Relaxed structures from a DFT study of C2H2 adsorbed on Ni/Si-terminated NiSi(010) (axes b < a < c)

They can include metastable forms and reference structures, such as a clean host or a free molecule. Learned potentials proposed many of the starting structures, and made any amorphous part.

A slab (C2H2Ni40Si40), relaxed in rev-vdW-DF2 with the first 32 atoms held:
84
Lattice="11.2008 0 0 -5.6004 10.3126 0 0 0 22.5" pbc="T T F"
Ni 1.742 0.04 6
Ni 7.342 0.04 6
Si -0.473 0.931 6
Si 5.128 0.931 6
Ni 1.058 2.618 6
Ni 6.659 2.618 6
Si 3.273 3.509 6
Si 8.873 3.509 6
Ni 1.742 5.196 6
Ni 7.343 5.196 6
Si -0.473 6.087 6
Si 5.128 6.087 6
Ni 1.058 7.774 6
Ni 6.659 7.774 6
Si -2.328 8.666 6
Si 3.273 8.666 6
Si 2.328 1.647 7.682
Si 7.928 1.647 7.682
Ni -1.058 2.538 7.682
Ni 4.542 2.538 7.682
Si 0.473 4.225 7.682
Si 6.073 4.225 7.682
Ni -1.742 5.117 7.682
Ni 3.858 5.117 7.682
Si -3.273 6.803 7.682
Si 2.328 6.803 7.682
Ni -1.058 7.695 7.682
Ni 4.542 7.695 7.682
Si 0.473 9.382 7.682
Si 6.073 9.382 7.682
Ni -1.742 10.273 7.682
Ni 3.858 10.273 7.682
Si 5.149 0.92 9.342
Ni 1.048 2.618 9.326
Ni 6.653 2.633 9.344
Si 3.254 3.54 9.338
Si 8.853 3.51 9.34
Si -0.446 6.066 9.323
Ni 1.064 7.785 9.341
Si -2.345 8.675 9.331
Ni 1.739 0.044 9.365
Ni 7.35 0.047 9.359
Si -0.482 0.926 9.35
Ni 1.742 5.221 9.398
Ni 7.348 5.216 9.363
Si 5.126 6.117 9.37
Ni 6.664 7.794 9.412
Si 3.266 8.673 9.361
Ni -1.039 7.664 10.928
Si 2.351 1.645 11.005
Si 7.909 1.644 11.044
Ni -1.095 2.51 11.014
Ni 4.531 2.552 10.954
Si 0.45 4.152 11.015
Si 6.05 4.231 11.015
Ni -1.722 5.091 11.016
Si 0.467 9.368 11.035
Ni -1.709 10.27 11.023
Ni 3.875 5.162 11.05
Si -3.184 6.815 11.06
Si 2.275 6.86 11.109
Ni 4.486 7.737 11.085
Si 6.038 9.412 11.05
Ni 3.852 10.287 11.058
Ni 1.757 5.168 12.474
Ni 7.355 5.223 12.535
Ni 6.747 7.86 12.528
Ni 1.782 0.079 12.555
Ni 7.262 0.124 12.599
Ni 1.09 2.623 12.573
Ni 6.623 2.67 12.568
Si 3.236 3.453 12.646
Si -0.366 5.962 12.613
Si 5.283 6.128 12.614
Si -0.374 0.906 12.696
Si 5.122 0.978 12.667
Si 8.773 3.466 12.659
Si -2.249 8.699 12.699
Si 3.097 8.703 12.697
Ni 0.924 7.872 12.759
C -0.98 8.256 14.054
C -0.464 6.97 14.168
H -0.869 8.938 14.909
H 0.012 6.639 15.099

A slab (C2H2Ni40Si40), relaxed in rev-vdW-DF2 with the first 32 atoms held:
84
Lattice="11.2008 0 0 -5.6004 10.3126 0 0 0 22.5" pbc="T T F"
Ni 1.742 0.04 6
Ni 7.342 0.04 6
Si -0.473 0.931 6
Si 5.128 0.931 6
Ni 1.058 2.618 6
Ni 6.659 2.618 6
Si 3.273 3.509 6
Si 8.873 3.509 6
Ni 1.742 5.196 6
Ni 7.343 5.196 6
Si -0.473 6.087 6
Si 5.128 6.087 6
Ni 1.058 7.774 6
Ni 6.659 7.774 6
Si -2.328 8.666 6
Si 3.273 8.666 6
Si 2.328 1.647 7.682
Si 7.928 1.647 7.682
Ni -1.058 2.538 7.682
Ni 4.542 2.538 7.682
Si 0.473 4.225 7.682
Si 6.073 4.225 7.682
Ni -1.742 5.117 7.682
Ni 3.858 5.117 7.682
Si -3.273 6.803 7.682
Si 2.328 6.803 7.682
Ni -1.058 7.695 7.682
Ni 4.542 7.695 7.682
Si 0.473 9.382 7.682
Si 6.073 9.382 7.682
Ni -1.742 10.273 7.682
Ni 3.858 10.273 7.682
Si -0.451 0.92 9.342
Ni 1.053 2.633 9.345
Ni 6.648 2.617 9.326
Si 3.252 3.509 9.34
Si 8.854 3.54 9.337
Si 5.154 6.066 9.323
Ni 6.664 7.784 9.341
Si 3.255 8.675 9.331
Ni 1.749 0.047 9.359
Ni 7.339 0.044 9.365
Si 5.119 0.926 9.35
Ni 1.748 5.216 9.363
Ni 7.342 5.221 9.398
Si -0.475 6.117 9.37
Ni 1.063 7.794 9.412
Si -2.334 8.673 9.361
Ni 4.562 7.663 10.928
Si 2.308 1.643 11.044
Si 7.951 1.645 11.004
Ni 4.506 2.51 11.014
Ni -1.069 2.551 10.953
Si 0.45 4.231 11.015
Si 6.05 4.151 11.015
Ni 3.878 5.091 11.016
Si 6.067 9.368 11.035
Ni 3.892 10.269 11.023
Ni -1.725 5.162 11.05
Si 2.416 6.815 11.059
Si -3.326 6.859 11.11
Ni -1.115 7.737 11.085
Si 0.438 9.411 11.051
Ni -1.749 10.287 11.059
Ni 1.755 5.222 12.535
Ni 7.358 5.167 12.475
Ni 1.147 7.86 12.528
Ni 1.66 0.123 12.599
Ni 7.383 0.078 12.555
Ni 6.691 2.623 12.573
Ni 1.022 2.67 12.567
Si 8.837 3.452 12.646
Si 5.234 5.961 12.614
Si -0.317 6.128 12.614
Si 5.227 0.905 12.696
Si -0.48 0.979 12.668
Si 3.172 3.465 12.659
Si -2.504 8.703 12.697
Si 3.352 8.698 12.699
Ni 6.524 7.872 12.759
C 4.622 8.256 14.053
C 5.136 6.969 14.169
H 4.734 8.939 14.907
H 5.612 6.638 15.099

A slab (C2H2Ni40Si40), relaxed in rev-vdW-DF2 with the first 32 atoms held:
84
Lattice="11.2008 0 0 -5.6004 10.3126 0 0 0 22.5" pbc="T T F"
Ni 1.742 0.04 6
Ni 7.342 0.04 6
Si -0.473 0.931 6
Si 5.128 0.931 6
Ni 1.058 2.618 6
Ni 6.659 2.618 6
Si 3.273 3.509 6
Si 8.873 3.509 6
Ni 1.742 5.196 6
Ni 7.343 5.196 6
Si -0.473 6.087 6
Si 5.128 6.087 6
Ni 1.058 7.774 6
Ni 6.659 7.774 6
Si -2.328 8.666 6
Si 3.273 8.666 6
Si 2.328 1.647 7.682
Si 7.928 1.647 7.682
Ni -1.058 2.538 7.682
Ni 4.542 2.538 7.682
Si 0.473 4.225 7.682
Si 6.073 4.225 7.682
Ni -1.742 5.117 7.682
Ni 3.858 5.117 7.682
Si -3.273 6.803 7.682
Si 2.328 6.803 7.682
Ni -1.058 7.695 7.682
Ni 4.542 7.695 7.682
Si 0.473 9.382 7.682
Si 6.073 9.382 7.682
Ni -1.742 10.273 7.682
Ni 3.858 10.273 7.682
Si 5.148 0.955 9.322
Ni 1.043 2.623 9.339
Si 8.863 3.51 9.349
Si -0.439 6.087 9.337
Ni 6.645 7.783 9.344
Si -2.365 8.676 9.319
Ni 7.364 0.049 9.355
Ni 1.726 0.054 9.356
Si -0.485 0.917 9.372
Ni 6.662 2.635 9.352
Si 3.264 3.526 9.353
Ni 1.755 5.21 9.372
Ni 7.332 5.201 9.394
Si 5.127 6.082 9.356
Ni 1.08 7.789 9.383
Si 3.281 8.676 9.357
Ni -1.071 7.713 10.946
Ni -1.742 10.301 10.948
Si 7.943 1.617 11.036
Si 2.32 1.661 11.021
Ni -1.077 2.518 11.027
Ni 4.508 2.533 11.014
Si 0.45 4.195 11.022
Ni -1.723 5.114 10.997
Si -3.227 6.834 11.012
Ni 4.543 7.687 11.02
Si 0.426 9.425 10.989
Si 6.033 4.205 11.059
Ni 3.885 5.128 11.075
Si 2.373 6.821 11.077
Si 6.074 9.359 11.057
Ni 3.891 10.251 11.118
Ni 1.706 5.223 12.54
Ni 7.369 5.241 12.485
Ni 0.999 7.856 12.496
Ni 1.786 0.074 12.557
Ni 7.29 0.062 12.559
Ni 1.054 2.647 12.586
Ni 6.64 2.612 12.553
Si 3.169 3.491 12.648
Si 8.767 3.475 12.637
Si -0.401 6.092 12.602
Ni 6.798 7.853 12.591
Si -0.363 0.907 12.693
Si 5.142 0.877 12.685
Si 5.268 6.153 12.677
Si 3.194 8.646 12.743
Si -2.263 8.704 12.679
C 4.679 6.819 14.333
C 3.925 7.949 14.333
H 4.991 6.353 15.276
H 3.603 8.391 15.287
